Computed properties of Cs2AgAuCd2Se4 (C2/m)

This crystal was built from CsAuCdSe2 (Cmme; itself a constructed crystal) by replacing 50% of the Au by Ag in an ordered pattern.

How was it computed?
r2SCAN: meta-GGA DFT (our DFT code), gave the structure
HSE06: hybrid DFT (VASP), at the r2SCAN geometry
PBEsol: plane-wave DFT (our DFT code), relaxed for itself
SevenNet-0: machine-learned potential, relaxed for itself

Computing times, on virtual CPUs of a shared AMD EPYC server
Method | k-points | One run
r2SCAN (our DFT code) | 4×4×4 | 1.7 min on 1 CPU
PBEsol (our DFT code) | 4×4×4 | 64 s on 1 CPU
r2SCAN+D3(BJ)-ATM (our DFT code) | 4×4×4 | 54 s on 1 CPU
TASK (VASP) | 4×4×4 | not given
HSE06 (VASP) | 3×3×2 | not given
DD-r2SCANH (our DFT code) | 3×3×2 | 87 s on 2 CPUs
SevenNet-0 | n/a | under 1 s on 1 CPU
One run is the wall time to compute the 10-atom cell from scratch, at fixed geometry with those k-points, plus any analysis of its bands, orbitals and charges, which differs between methods. One run of DD-r2SCANH (our DFT code) leaves out the run for its permittivity.

Where are the atoms?
The crystal is monoclinic (C2/m). Its primitive cell in POSCAR format:
Cs2AgAuCd2Se4
1.0
5.1687 6.1147 0.0023
-8.0058 -0.1101 -0.0023
0.0021 0.001 6.4981
Se Cd Cs Ag Au
4 2 2 1 1
Direct
0.8877 0.1123 0.7897
0.1123 0.8877 0.2103
0.6096 0.3904 0.782
0.3904 0.6096 0.218
0.248 0.248 0
0.752 0.752 0
0.7464 0.2536 0.2684
0.2536 0.7464 0.7316
0 0 0.5
0.5 0.5 0.5

Cd has 4 Se at 2.69 to 2.71 Å.

What does the calculation predict?
Property | r2SCAN | HSE06 | PBEsol | SevenNet-0
Band gap (eV) | 2.19 | 2.65 | 1.64 | n/a
Formation energy (eV/atom) | −0.863 | n/a | −0.680 | −0.714
Volume per atom (Å³) | 31.44 | n/a | 29.83 | 33.33
Bulk modulus (GPa) | n/a | n/a | 20 | 12
Harmonic-mean electron mass (m_e) | 0.306 | n/a | 0.265 | n/a
Harmonic-mean hole mass (m_e) | 0.80 | n/a | 0.67 | n/a
Mean electronic permittivity | 5.03 | n/a | 5.89 | n/a

In r2SCAN the gap is indirect. TASK in the program VASP disagrees on the harmonic-mean electron mass, giving 0.419 m_e.

What is known of its stability?
At 0 K, r2SCAN finds a vibration that is very soft or unstable.